Relaxed structures from a DFT study of Fe on Zn's site in ZnO (P63mc)

They can include metastable forms and reference structures, such as a clean host or a free molecule. Learned potentials proposed many of the starting structures, and made any amorphous part.

A periodic cell (FeO150Zn149, net moment 4 μB), relaxed in DD-r2SCAN (23.1% exact exchange):
300
Lattice="16.1289 0 0 -8.0644 13.968 0 0 0 15.5288" pbc="T T T"
Zn 8.051 10.219 0.004
Zn 6.424 13.038 0.004
O 0 1.86 1.962
O 3.224 1.859 1.969
O 6.452 1.863 1.968
O 9.678 1.864 1.967
O 12.904 1.862 1.967
O -1.613 4.656 1.967
O 1.612 4.654 1.966
O 4.838 4.654 1.968
O 8.065 4.657 1.967
O 11.291 4.657 1.966
O -0.001 7.449 1.966
O 3.224 7.448 1.967
O 6.449 7.445 1.969
O -3.226 7.451 1.967
O 9.677 7.451 1.967
O -4.841 10.245 1.962
O -1.615 10.244 1.966
O 1.61 10.243 1.967
O 4.835 10.241 1.968
O 8.057 10.235 1.974
O -6.472 13.026 1.988
O -3.23 13.037 1.969
O -0.003 13.038 1.968
O 3.22 13.037 1.969
O 6.441 13.035 1.974
Zn 1.609 0.922 2.582
Zn 4.839 0.932 2.586
Zn 8.065 0.932 2.584
Zn 11.291 0.932 2.584
Zn 14.517 0.931 2.585
Zn 0 3.722 2.582
Zn 3.224 3.722 2.584
Zn 6.452 3.726 2.584
Zn 9.678 3.726 2.584
Zn 12.903 3.725 2.583
Zn -1.614 6.518 2.583
Zn 1.611 6.517 2.582
Zn 4.835 6.516 2.585
Zn 8.065 6.519 2.584
Zn 11.29 6.519 2.583
Zn -3.229 9.314 2.582
Zn -0.003 9.312 2.582
Zn 3.221 9.31 2.584
Zn 6.444 9.306 2.589
Zn 9.678 9.313 2.585
Zn -4.849 12.108 2.582
Zn -1.616 12.106 2.584
Zn 1.608 12.105 2.585
Zn 4.829 12.103 2.589
Zn 8.048 12.097 2.597
O 1.611 0.931 4.556
O 4.838 0.932 4.557
O 8.065 0.932 4.555
O 11.29 0.931 4.556
O 14.515 0.931 4.556
O -0.001 3.723 4.554
O 3.225 3.724 4.556
O 6.452 3.725 4.555
O 9.677 3.725 4.555
O 12.902 3.725 4.554
O -1.614 6.518 4.554
O 1.611 6.518 4.554
O 4.837 6.517 4.556
O 8.064 6.519 4.556
O 11.289 6.518 4.554
O -3.228 9.313 4.554
O -0.002 9.312 4.554
O 3.223 9.311 4.555
O 6.448 9.31 4.559
O 9.676 9.312 4.556
O -4.84 12.105 4.556
O -1.615 12.106 4.556
O 1.61 12.105 4.556
O 4.834 12.104 4.559
O 8.057 12.102 4.566
Zn 0 1.861 5.173
Zn 3.223 1.861 5.171
Zn 6.452 1.863 5.171
Zn 9.677 1.863 5.172
Zn 12.903 1.863 5.172
Zn -1.613 4.656 5.17
Zn 1.611 4.655 5.17
Zn 4.838 4.655 5.171
Zn 8.065 4.656 5.172
Zn 11.29 4.656 5.172
Zn -0.001 7.449 5.171
Zn 3.224 7.449 5.172
Zn 6.45 7.447 5.174
Zn 9.677 7.45 5.172
Zn -3.227 7.45 5.17
Zn -4.84 10.244 5.173
Zn -1.615 10.243 5.17
Zn 1.61 10.243 5.172
Zn 4.835 10.242 5.175
Zn 8.062 10.239 5.176
Zn -6.455 13.035 5.17
Zn -3.229 13.036 5.171
Zn -0.002 13.038 5.171
Zn 3.222 13.037 5.174
Zn 6.446 13.037 5.176
O 0 1.862 7.145
O 3.224 1.862 7.143
O 6.453 1.863 7.142
O 9.677 1.863 7.143
O 12.902 1.863 7.143
O -1.614 4.656 7.142
O 1.612 4.656 7.141
O 4.839 4.656 7.142
O 8.065 4.656 7.143
O 11.29 4.656 7.143
O -3.227 7.45 7.142
O -0.001 7.45 7.142
O 3.224 7.449 7.143
O 6.451 7.449 7.145
O 9.677 7.45 7.143
O -4.84 10.244 7.145
O -1.614 10.243 7.141
O 1.611 10.243 7.143
O 4.837 10.242 7.146
O 8.063 10.242 7.148
O -6.454 13.036 7.143
O -3.228 13.036 7.143
O -0.001 13.038 7.142
O 3.224 13.037 7.145
O 6.449 13.036 7.148
Zn 1.612 0.929 7.761
Zn 4.839 0.932 7.755
Zn 8.065 0.932 7.759
Zn 11.29 0.932 7.76
Zn 14.515 0.931 7.76
Zn -0.001 3.725 7.758
Zn 3.225 3.725 7.757
Zn 6.452 3.725 7.759
Zn 9.677 3.725 7.76
Zn 12.903 3.725 7.76
Zn -1.614 6.518 7.758
Zn 1.611 6.518 7.759
Zn 4.837 6.518 7.76
Zn 8.064 6.518 7.76
Zn 11.29 6.519 7.76
Zn -3.226 9.312 7.758
Zn -0.001 9.312 7.759
Zn 3.223 9.311 7.761
Zn 6.449 9.311 7.762
Zn 9.676 9.311 7.76
Zn -4.841 12.107 7.761
Zn -1.613 12.105 7.757
Zn 1.611 12.105 7.76
Zn 4.836 12.105 7.762
Zn 8.063 12.105 7.762
O 1.613 0.929 9.735
O 4.842 0.934 9.726
O 8.066 0.932 9.73
O 11.29 0.932 9.732
O 14.515 0.931 9.731
O 0 3.726 9.729
O 3.226 3.727 9.728
O 6.453 3.726 9.73
O 9.678 3.726 9.731
O 12.903 3.725 9.731
O -1.613 6.519 9.73
O 1.612 6.519 9.73
O 4.838 6.519 9.731
O 8.065 6.519 9.732
O 11.29 6.519 9.731
O -3.225 9.312 9.729
O -0.001 9.312 9.73
O 3.224 9.312 9.732
O 6.45 9.312 9.733
O 9.676 9.312 9.731
O -4.841 12.108 9.735
O -1.611 12.105 9.728
O 1.612 12.105 9.731
O 4.837 12.105 9.733
O 8.064 12.106 9.735
Zn -0.002 1.864 10.343
Zn 3.229 1.864 10.34
Zn 6.453 1.864 10.347
Zn 9.678 1.863 10.348
Zn 12.903 1.863 10.349
Zn -1.613 4.657 10.347
Zn 1.613 4.656 10.347
Zn 4.839 4.656 10.346
Zn 8.065 4.657 10.348
Zn 11.291 4.657 10.348
Zn -0.001 7.45 10.347
Zn 3.225 7.449 10.348
Zn 6.451 7.449 10.348
Zn 9.677 7.45 10.349
Zn -3.226 7.45 10.347
Zn -4.839 10.242 10.343
Zn -1.613 10.244 10.347
Zn 1.612 10.243 10.348
Zn 4.837 10.243 10.349
Zn 8.063 10.242 10.348
Zn -3.223 13.04 10.34
Zn 0 13.038 10.346
Zn 3.224 13.038 10.348
Zn 6.45 13.037 10.348
Zn -6.454 13.036 10.357
O -0.003 1.865 12.314
O 3.234 1.867 12.31
O 6.456 1.865 12.318
O 9.68 1.864 12.319
O 12.904 1.863 12.321
O -1.613 4.657 12.318
O 1.614 4.656 12.318
O 4.841 4.657 12.317
O 8.067 4.658 12.319
O 11.292 4.657 12.319
O -3.225 7.45 12.318
O 0 7.45 12.318
O 3.225 7.449 12.319
O 6.452 7.448 12.319
O 9.678 7.451 12.321
O -4.838 10.24 12.314
O -1.613 10.245 12.318
O 1.612 10.243 12.319
O 4.837 10.243 12.32
O 8.062 10.241 12.32
O -6.456 13.035 12.335
O -3.218 13.043 12.31
O 0.002 13.039 12.317
O 3.224 13.038 12.319
O 6.448 13.037 12.32
Zn 1.617 0.945 12.92
Zn 4.843 0.934 12.935
Zn 8.067 0.933 12.936
Zn 11.291 0.932 12.937
Zn 14.517 0.931 12.937
Zn 0 3.726 12.935
Zn 3.228 3.727 12.934
Zn 6.454 3.727 12.936
Zn 9.679 3.726 12.936
Zn 12.904 3.726 12.936
Zn -1.613 6.519 12.936
Zn 1.612 6.518 12.935
Zn 4.838 6.519 12.935
Zn 8.065 6.52 12.937
Zn 11.291 6.52 12.936
Zn -3.225 9.312 12.935
Zn -0.001 9.312 12.935
Zn 3.224 9.311 12.936
Zn 6.448 9.309 12.936
Zn 9.677 9.314 12.936
Zn -4.825 12.103 12.92
Zn -1.61 12.108 12.934
Zn 1.612 12.106 12.935
Zn 4.834 12.105 12.936
Zn 8.053 12.1 12.94
O 4.848 0.937 14.907
O 8.07 0.934 14.907
O 11.294 0.933 14.908
O 14.522 0.93 14.909
O 1.636 0.966 14.886
O 0 3.728 14.906
O 3.232 3.735 14.905
O 6.456 3.729 14.907
O 9.68 3.727 14.907
O 12.905 3.725 14.907
O -1.614 6.519 14.907
O 1.611 6.518 14.906
O 4.836 6.518 14.906
O 8.067 6.522 14.908
O 11.291 6.52 14.907
O -3.224 9.311 14.906
O -0.001 9.311 14.906
O 3.221 9.31 14.907
O 6.44 9.301 14.907
O 9.679 9.319 14.909
O -4.797 12.108 14.886
O -1.602 12.106 14.905
O 1.611 12.105 14.906
O 4.823 12.102 14.907
O 8.015 12.077 14.917
Zn 0.01 1.865 15.519
Zn 3.241 1.876 15.527
Zn 6.46 1.868 15.525
Zn 9.682 1.866 15.525
Zn 12.908 1.864 15.524
Zn -1.612 4.657 15.524
Zn 1.614 4.656 15.523
Zn 4.843 4.659 15.526
Zn 8.069 4.659 15.525
Zn 11.293 4.658 15.524
Zn -0.001 7.45 15.523
Zn 3.224 7.448 15.524
Zn 6.449 7.442 15.527
Zn -3.225 7.451 15.524
Zn 9.68 7.453 15.524
Zn -1.613 10.245 15.523
Zn 1.61 10.243 15.524
Zn 4.833 10.24 15.525
Zn -4.832 10.251 15.519
Fe -6.473 13.025 15.485
Zn -3.206 13.044 15.527
Zn 0.004 13.04 15.526
Zn 3.218 13.039 15.527

A periodic cell (FeO150Zn149, charge +1, net moment 5 μB), relaxed in r2SCAN:
300
Lattice="16.1778 0 0 -8.0889 14.0103 0 0 0 15.6339" pbc="T T T"
Zn -0.002 1.864 0.005
Zn 3.237 1.864 0.005
Zn 1.617 4.645 0.025
Zn -1.625 4.666 0.011
Zn 4.859 4.666 0.011
Zn -3.24 7.473 0.005
Zn -0.022 7.485 0.025
Zn 3.256 7.485 0.025
Zn 6.474 7.473 0.005
Zn -4.855 10.275 -0.001
Zn -1.621 10.278 0.005
Zn 1.617 10.282 0.011
Zn 4.855 10.278 0.005
Zn 8.089 10.275 -0.001
Zn -6.472 13.075 -0.001
O 0.001 1.875 1.978
O 3.233 1.875 1.978
O 6.469 1.87 1.974
O 9.706 1.868 1.972
O 12.943 1.87 1.974
O -1.614 4.673 1.982
O 1.617 4.681 1.98
O 4.848 4.673 1.982
O 8.086 4.671 1.974
O 11.326 4.671 1.974
O -3.23 7.47 1.978
O 0.009 7.467 1.98
O 3.225 7.467 1.98
O 6.464 7.47 1.978
O 9.706 7.471 1.974
O -4.852 10.273 1.975
O -1.614 10.27 1.978
O 1.617 10.269 1.982
O 4.848 10.27 1.978
O 8.086 10.273 1.975
O -6.472 13.079 1.975
O -3.235 13.077 1.974
O 0 13.074 1.974
O 3.234 13.074 1.974
O 6.469 13.077 1.974
Zn 1.617 0.933 2.608
Zn 4.853 0.934 2.605
Zn 8.088 0.934 2.601
Zn 11.324 0.934 2.601
Zn 14.559 0.934 2.605
Zn -0.002 3.736 2.619
Zn 3.236 3.736 2.619
Zn 6.472 3.735 2.607
Zn 9.706 3.736 2.601
Zn 12.94 3.735 2.607
Zn -1.62 6.537 2.619
Zn 1.617 6.538 2.641
Zn 4.854 6.537 2.619
Zn 8.089 6.538 2.605
Zn 11.323 6.538 2.605
Zn -3.237 9.341 2.608
Zn 0 9.342 2.619
Zn 3.235 9.342 2.619
Zn 6.471 9.341 2.608
Zn 9.706 9.34 2.602
Zn -4.854 12.143 2.602
Zn -1.619 12.143 2.605
Zn 1.617 12.144 2.607
Zn 4.853 12.143 2.605
Zn 8.088 12.142 2.602
O 1.617 0.936 4.585
O 4.852 0.935 4.582
O 8.088 0.934 4.579
O 11.324 0.934 4.579
O 14.561 0.935 4.582
O 0.002 3.739 4.594
O 3.232 3.739 4.594
O 6.468 3.738 4.585
O 9.706 3.737 4.579
O 12.944 3.738 4.585
O -1.614 6.539 4.594
O 1.617 6.538 4.61
O 4.849 6.539 4.594
O 8.087 6.539 4.582
O 11.325 6.539 4.582
O -3.234 9.339 4.585
O 0.001 9.336 4.594
O 3.234 9.336 4.594
O 6.469 9.339 4.585
O 9.706 9.34 4.58
O -4.854 12.143 4.58
O -1.618 12.141 4.582
O 1.617 12.139 4.585
O 4.852 12.141 4.582
O 8.088 12.143 4.58
Zn -0.001 1.866 5.214
Zn 3.236 1.866 5.214
Zn 6.471 1.867 5.208
Zn 9.706 1.868 5.205
Zn 12.941 1.867 5.208
Zn -1.62 4.669 5.219
Zn 1.617 4.667 5.232
Zn 4.854 4.669 5.219
Zn 8.09 4.67 5.208
Zn 11.322 4.67 5.208
Zn -3.239 7.473 5.214
Zn -0.004 7.474 5.232
Zn 3.238 7.474 5.232
Zn 6.473 7.473 5.214
Zn 9.706 7.473 5.207
Zn -4.855 10.275 5.206
Zn -1.62 10.276 5.214
Zn 1.617 10.276 5.219
Zn 4.854 10.276 5.214
Zn 8.089 10.275 5.206
Zn -6.472 13.075 5.206
Zn -3.237 13.076 5.207
Zn -0.001 13.078 5.208
Zn 3.235 13.078 5.208
Zn 6.471 13.076 5.207
O -0.001 1.869 7.194
O 3.235 1.869 7.194
O 6.47 1.868 7.187
O 9.706 1.868 7.184
O 12.942 1.868 7.187
O -1.618 4.671 7.2
O 1.617 4.67 7.214
O 4.852 4.671 7.2
O 8.089 4.67 7.187
O 11.323 4.67 7.187
O -3.236 7.472 7.194
O -0.001 7.472 7.214
O 3.235 7.473 7.214
O 6.47 7.472 7.194
O 9.706 7.473 7.186
O -4.854 10.274 7.185
O -1.618 10.274 7.194
O 1.617 10.274 7.2
O 4.852 10.274 7.194
O 8.089 10.275 7.185
O -6.472 13.076 7.185
O -3.237 13.076 7.186
O -0.001 13.077 7.187
O 3.235 13.077 7.187
O 6.471 13.076 7.186
Zn 1.617 0.93 7.812
Zn 4.855 0.932 7.812
Zn 8.09 0.935 7.811
Zn 11.322 0.935 7.811
Zn 14.557 0.932 7.812
Zn -0.006 3.73 7.821
Zn 3.24 3.73 7.821
Zn 6.476 3.733 7.812
Zn 9.706 3.735 7.811
Zn 12.936 3.733 7.812
Zn -1.626 6.537 7.821
Zn 1.617 6.538 7.823
Zn 4.86 6.537 7.821
Zn 8.092 6.537 7.812
Zn 11.32 6.537 7.812
Zn -3.24 9.342 7.812
Zn -0.003 9.348 7.821
Zn 3.237 9.348 7.821
Zn 6.474 9.342 7.812
Zn 9.706 9.341 7.811
Zn -4.854 12.142 7.811
Zn -1.619 12.146 7.812
Zn 1.617 12.149 7.812
Zn 4.853 12.146 7.812
Zn 8.089 12.142 7.811
O 1.617 0.933 9.793
O 4.854 0.934 9.793
O 8.089 0.934 9.791
O 11.323 0.934 9.791
O 14.558 0.934 9.793
O 0.001 3.736 9.811
O 3.234 3.736 9.811
O 6.472 3.735 9.794
O 9.706 3.735 9.791
O 12.94 3.735 9.794
O -1.618 6.539 9.811
O 1.617 6.538 9.823
O 4.852 6.539 9.811
O 8.089 6.537 9.793
O 11.323 6.537 9.793
O -3.237 9.341 9.793
O -0.001 9.339 9.811
O 3.236 9.339 9.811
O 6.472 9.341 9.793
O 9.706 9.34 9.79
O -4.854 12.143 9.791
O -1.618 12.143 9.793
O 1.617 12.144 9.794
O 4.852 12.143 9.793
O 8.088 12.143 9.79
Zn -0.002 1.856 10.416
Zn 3.236 1.856 10.416
Zn 6.473 1.865 10.417
Zn 9.706 1.868 10.417
Zn 12.939 1.865 10.417
Zn -1.629 4.664 10.417
Zn 1.617 4.659 10.393
Zn 4.863 4.664 10.417
Zn 8.092 4.669 10.417
Zn 11.32 4.669 10.417
Zn -3.247 7.477 10.416
Zn -0.011 7.478 10.393
Zn 3.245 7.478 10.393
Zn 6.481 7.477 10.416
Zn 9.706 7.474 10.416
Zn -4.858 10.276 10.416
Zn -1.628 10.282 10.416
Zn 1.617 10.286 10.417
Zn 4.862 10.281 10.416
Zn 8.092 10.276 10.416
Zn -6.472 13.072 10.416
Zn -3.238 13.076 10.416
Zn -0.002 13.08 10.417
Zn 3.236 13.08 10.417
Zn 6.472 13.076 10.416
O 0.007 1.876 12.399
O 3.227 1.876 12.399
O 6.466 1.869 12.397
O 9.706 1.868 12.397
O 12.946 1.869 12.397
O -1.611 4.674 12.4
O 1.617 4.737 12.428
O 4.845 4.674 12.4
O 8.086 4.673 12.397
O 11.326 4.673 12.397
O 0.057 7.439 12.428
O 3.177 7.439 12.428
O -3.226 7.475 12.399
O 6.46 7.475 12.399
O 9.706 7.474 12.396
O -4.854 10.274 12.396
O -1.616 10.264 12.399
O 1.617 10.266 12.4
O 4.85 10.264 12.399
O 8.088 10.274 12.396
O -6.472 13.076 12.396
O -3.238 13.075 12.396
O -0.002 13.073 12.397
O 3.236 13.073 12.397
O 6.472 13.075 12.396
Zn 1.617 0.924 13.031
Zn 4.853 0.931 13.024
Zn 8.088 0.934 13.023
Zn 11.324 0.934 13.023
Zn 14.559 0.931 13.024
Zn -0.024 3.718 13.036
Zn 3.258 3.718 13.036
Zn 6.477 3.732 13.025
Zn 9.706 3.736 13.023
Zn 12.935 3.732 13.025
Zn -1.646 6.527 13.036
Fe 1.617 6.538 13.03
Zn 4.88 6.527 13.036
Zn 8.091 6.54 13.024
Zn 11.321 6.54 13.024
Zn -3.244 9.345 13.031
Zn 6.479 9.345 13.031
Zn 9.706 9.342 13.026
Zn -0.005 9.37 13.036
Zn 3.239 9.37 13.036
Zn -4.856 12.141 13.026
Zn -1.621 12.144 13.024
Zn 1.617 12.15 13.025
Zn 4.856 12.144 13.024
Zn 8.09 12.141 13.026
O 1.617 6.538 14.932
O 1.617 0.939 15.006
O 4.85 0.937 15.001
O 8.087 0.934 15
O 11.325 0.934 15
O 14.562 0.937 15.001
O 0.005 3.745 15.004
O 3.23 3.745 15.004
O 6.467 3.738 15.002
O 9.706 3.737 15
O 12.945 3.738 15.002
O -1.608 6.538 15.004
O 4.842 6.538 15.003
O 8.084 6.539 15.001
O 11.328 6.539 15.001
O -3.232 9.338 15.006
O 0.005 9.331 15.004
O 3.229 9.331 15.003
O 6.466 9.338 15.006
O 9.706 9.34 15.003
O -4.853 12.143 15.003
O -1.617 12.139 15.001
O 1.617 12.138 15.002
O 4.851 12.139 15.001
O 8.088 12.143 15.003
Zn 6.472 1.867 15.632
Zn 9.706 1.868 15.629
Zn 12.94 1.867 15.632
Zn 8.09 4.669 15.632
Zn 11.322 4.669 15.632
Zn 9.706 7.471 15.631
Zn -3.235 13.077 15.631
Zn -0.001 13.078 15.632
Zn 3.235 13.078 15.632
Zn 6.47 13.077 15.631

A periodic cell (FeO150Zn149, charge +1, net moment 5 μB), relaxed in HSEsol:
300
Lattice="16.0773 0 0 -8.0386 13.9233 0 0 0 15.5023" pbc="T T T"
Zn -0.002 1.852 0.003
Zn 3.216 1.852 0.003
Zn -1.615 4.637 0.009
Zn 1.607 4.615 0.022
Zn 4.829 4.637 0.009
Zn -3.221 7.426 0.003
Zn -0.023 7.439 0.022
Zn 3.237 7.439 0.022
Zn 6.435 7.426 0.003
Zn -1.611 10.214 0.003
Zn 1.607 10.218 0.009
Zn 4.825 10.214 0.003
O 0.001 1.863 1.964
O 3.213 1.863 1.964
O 6.429 1.858 1.96
O 9.646 1.856 1.958
O 12.863 1.858 1.96
O -1.604 4.644 1.967
O 4.818 4.644 1.967
O 8.036 4.642 1.96
O 11.256 4.642 1.96
O 1.607 4.652 1.964
O -3.21 7.424 1.964
O 0.009 7.42 1.964
O 3.205 7.42 1.964
O 6.424 7.424 1.964
O 9.646 7.425 1.959
O -4.822 10.209 1.961
O -1.604 10.206 1.964
O 1.607 10.206 1.967
O 4.818 10.206 1.964
O 8.036 10.209 1.961
O -6.432 12.997 1.961
O -3.215 12.996 1.959
O 0 12.993 1.96
O 3.214 12.993 1.96
O 6.429 12.996 1.959
Zn 1.607 0.928 2.584
Zn 4.823 0.928 2.581
Zn 8.038 0.928 2.577
Zn 11.253 0.928 2.577
Zn 14.469 0.928 2.581
Zn -0.002 3.713 2.595
Zn 3.216 3.713 2.595
Zn 6.432 3.712 2.584
Zn 9.646 3.713 2.577
Zn 12.86 3.712 2.584
Zn -1.609 6.497 2.595
Zn 1.607 6.498 2.617
Zn 4.823 6.497 2.595
Zn 8.038 6.498 2.581
Zn 11.253 6.498 2.581
Zn -3.217 9.283 2.584
Zn 0 9.284 2.595
Zn 3.214 9.284 2.595
Zn 6.431 9.283 2.584
Zn 9.646 9.282 2.579
Zn -4.824 12.067 2.579
Zn -1.608 12.067 2.581
Zn 1.607 12.069 2.584
Zn 4.823 12.067 2.581
Zn 8.038 12.067 2.579
O 1.607 0.93 4.548
O 4.821 0.929 4.545
O 8.038 0.928 4.542
O 11.254 0.928 4.542
O 14.47 0.929 4.545
O 6.428 3.714 4.548
O 9.646 3.713 4.542
O 12.864 3.714 4.548
O 8.036 6.498 4.545
O 11.255 6.498 4.545
O -3.214 9.281 4.548
O 6.429 9.281 4.548
O 9.646 9.282 4.543
O -4.823 12.067 4.543
O -1.608 12.065 4.545
O 1.607 12.064 4.548
O 4.822 12.065 4.545
O 8.038 12.067 4.543
O 0.002 3.716 4.557
O 3.212 3.716 4.557
O -1.604 6.499 4.557
O 1.607 6.498 4.572
O 4.818 6.499 4.557
O 0.001 9.278 4.557
O 3.214 9.278 4.557
Zn -0.001 1.854 5.168
Zn 3.215 1.854 5.168
Zn 6.431 1.855 5.162
Zn 9.646 1.856 5.159
Zn 12.86 1.855 5.162
Zn -1.61 4.64 5.173
Zn 1.607 4.638 5.187
Zn 4.824 4.64 5.173
Zn 8.039 4.641 5.162
Zn 11.252 4.641 5.162
Zn -3.218 7.426 5.168
Zn -0.004 7.428 5.187
Zn 3.218 7.428 5.187
Zn 6.433 7.426 5.168
Zn 9.646 7.426 5.161
Zn -4.825 10.211 5.161
Zn -1.61 10.212 5.168
Zn 1.607 10.213 5.173
Zn 4.824 10.212 5.168
Zn 8.039 10.211 5.161
Zn -6.432 12.994 5.161
Zn -3.216 12.995 5.161
Zn -0.001 12.996 5.162
Zn 3.215 12.996 5.162
Zn 6.431 12.995 5.161
O -0.001 1.857 7.135
O 3.215 1.857 7.135
O 6.43 1.856 7.128
O 9.646 1.856 7.125
O 12.861 1.856 7.128
O -1.608 4.641 7.141
O 4.822 4.641 7.141
O 8.038 4.641 7.128
O 11.253 4.641 7.128
O -3.216 7.425 7.135
O 6.43 7.425 7.135
O 9.646 7.426 7.127
O -4.824 10.211 7.127
O -1.608 10.21 7.135
O 1.607 10.21 7.141
O 4.822 10.21 7.135
O 8.038 10.211 7.127
O -6.432 12.995 7.127
O -3.217 12.995 7.127
O -0.001 12.995 7.128
O 3.215 12.995 7.128
O 6.431 12.995 7.127
O 1.607 4.641 7.155
O -0.001 7.426 7.155
O 3.215 7.426 7.155
Zn 1.607 0.924 7.745
Zn 4.825 0.926 7.744
Zn 8.039 0.929 7.743
Zn 11.252 0.929 7.743
Zn 14.466 0.926 7.744
Zn 6.436 3.71 7.745
Zn 9.646 3.711 7.743
Zn 12.856 3.71 7.745
Zn 8.041 6.497 7.744
Zn 11.25 6.497 7.744
Zn -3.22 9.284 7.745
Zn 6.434 9.284 7.745
Zn 9.646 9.283 7.743
Zn -4.824 12.067 7.743
Zn -1.609 12.071 7.744
Zn 1.607 12.073 7.745
Zn 4.823 12.071 7.744
Zn 8.038 12.067 7.743
Zn -0.006 3.707 7.753
Zn 3.22 3.707 7.753
Zn -1.616 6.496 7.753
Zn 1.607 6.498 7.756
Zn 4.831 6.496 7.753
Zn -0.003 9.29 7.753
Zn 3.217 9.29 7.753
O 1.607 0.927 9.713
O 4.824 0.928 9.712
O 8.039 0.929 9.71
O 11.253 0.929 9.71
O 14.468 0.928 9.712
O 0 3.713 9.73
O 3.214 3.713 9.73
O 6.432 3.712 9.713
O 9.646 3.712 9.71
O 12.86 3.712 9.713
O -1.608 6.499 9.73
O 1.607 6.498 9.743
O 4.822 6.499 9.73
O 8.038 6.497 9.713
O 11.253 6.497 9.713
O -3.217 9.283 9.713
O -0.001 9.281 9.73
O 3.215 9.281 9.73
O 6.431 9.283 9.713
O 9.646 9.282 9.71
O -4.824 12.067 9.71
O -1.608 12.068 9.712
O 1.607 12.069 9.713
O 4.822 12.068 9.712
O 8.038 12.067 9.71
Zn -0.002 1.845 10.326
Zn 3.216 1.845 10.326
Zn 6.433 1.854 10.328
Zn 9.646 1.856 10.328
Zn 12.858 1.854 10.328
Zn -1.619 4.635 10.328
Zn 1.607 4.629 10.302
Zn 4.833 4.635 10.328
Zn 8.042 4.64 10.328
Zn 11.25 4.64 10.328
Zn -3.227 7.431 10.326
Zn -0.011 7.432 10.302
Zn 3.225 7.432 10.302
Zn 6.441 7.431 10.326
Zn 9.646 7.427 10.327
Zn -4.827 10.212 10.327
Zn -1.618 10.218 10.326
Zn 1.607 10.222 10.328
Zn 4.832 10.218 10.326
Zn 8.041 10.212 10.327
Zn -6.432 12.991 10.327
Zn -3.217 12.994 10.327
Zn -0.002 12.999 10.328
Zn 3.216 12.999 10.328
Zn 6.432 12.994 10.327
O 0.007 1.864 12.296
O 3.207 1.864 12.296
O 6.426 1.857 12.294
O 9.646 1.857 12.294
O 12.865 1.857 12.294
O -1.601 4.645 12.298
O 4.815 4.645 12.298
O 8.036 4.644 12.294
O 11.256 4.644 12.294
O 1.607 4.711 12.326
O -3.206 7.429 12.296
O 0.06 7.391 12.326
O 3.154 7.391 12.326
O 6.42 7.429 12.296
O 9.646 7.428 12.294
O -4.824 10.21 12.294
O -1.606 10.2 12.296
O 1.607 10.202 12.298
O 4.82 10.2 12.296
O 8.038 10.21 12.294
O -6.432 12.995 12.294
O -3.218 12.994 12.294
O -0.002 12.991 12.294
O 3.216 12.991 12.294
O 6.432 12.994 12.294
Zn 1.607 0.919 12.919
Zn 4.823 0.925 12.913
Zn 8.038 0.928 12.912
Zn 11.254 0.928 12.912
Zn 14.469 0.925 12.913
Zn -0.025 3.694 12.925
Zn 3.239 3.694 12.925
Zn 6.437 3.709 12.914
Zn 9.646 3.713 12.912
Zn 12.854 3.709 12.914
Zn -1.637 6.486 12.925
Fe 1.607 6.498 12.916
Zn 4.851 6.486 12.925
Zn 8.041 6.499 12.913
Zn 11.25 6.499 12.913
Zn -3.224 9.287 12.919
Zn -0.005 9.313 12.925
Zn 3.219 9.313 12.925
Zn 6.438 9.287 12.919
Zn 9.646 9.284 12.915
Zn -4.825 12.066 12.915
Zn -1.611 12.069 12.913
Zn 1.607 12.075 12.914
Zn 4.826 12.069 12.913
Zn 8.04 12.066 12.915
O 1.607 6.498 14.802
O 1.607 0.933 14.882
O 4.82 0.931 14.877
O 8.037 0.928 14.876
O 11.254 0.928 14.876
O 14.471 0.931 14.877
O 0.004 3.722 14.879
O 3.21 3.722 14.879
O 6.426 3.715 14.877
O 9.646 3.714 14.876
O 12.865 3.715 14.877
O -1.598 6.497 14.879
O 4.812 6.497 14.879
O 8.034 6.498 14.877
O 11.257 6.498 14.877
O -3.212 9.28 14.882
O 0.005 9.274 14.879
O 3.209 9.274 14.879
O 6.426 9.28 14.882
O 9.646 9.282 14.879
O -4.823 12.067 14.879
O -1.607 12.063 14.877
O 1.607 12.063 14.877
O 4.821 12.063 14.877
O 8.037 12.067 14.879
Zn 6.432 1.856 15.498
Zn 9.646 1.856 15.496
Zn 12.86 1.856 15.498
Zn 8.039 4.64 15.498
Zn 11.252 4.64 15.498
Zn 9.646 7.425 15.498
Zn -4.825 10.211 15.5
Zn 8.039 10.211 15.5
Zn -6.432 12.994 15.5
Zn -3.215 12.996 15.498
Zn -0.001 12.997 15.498
Zn 3.215 12.997 15.498
Zn 6.43 12.996 15.498
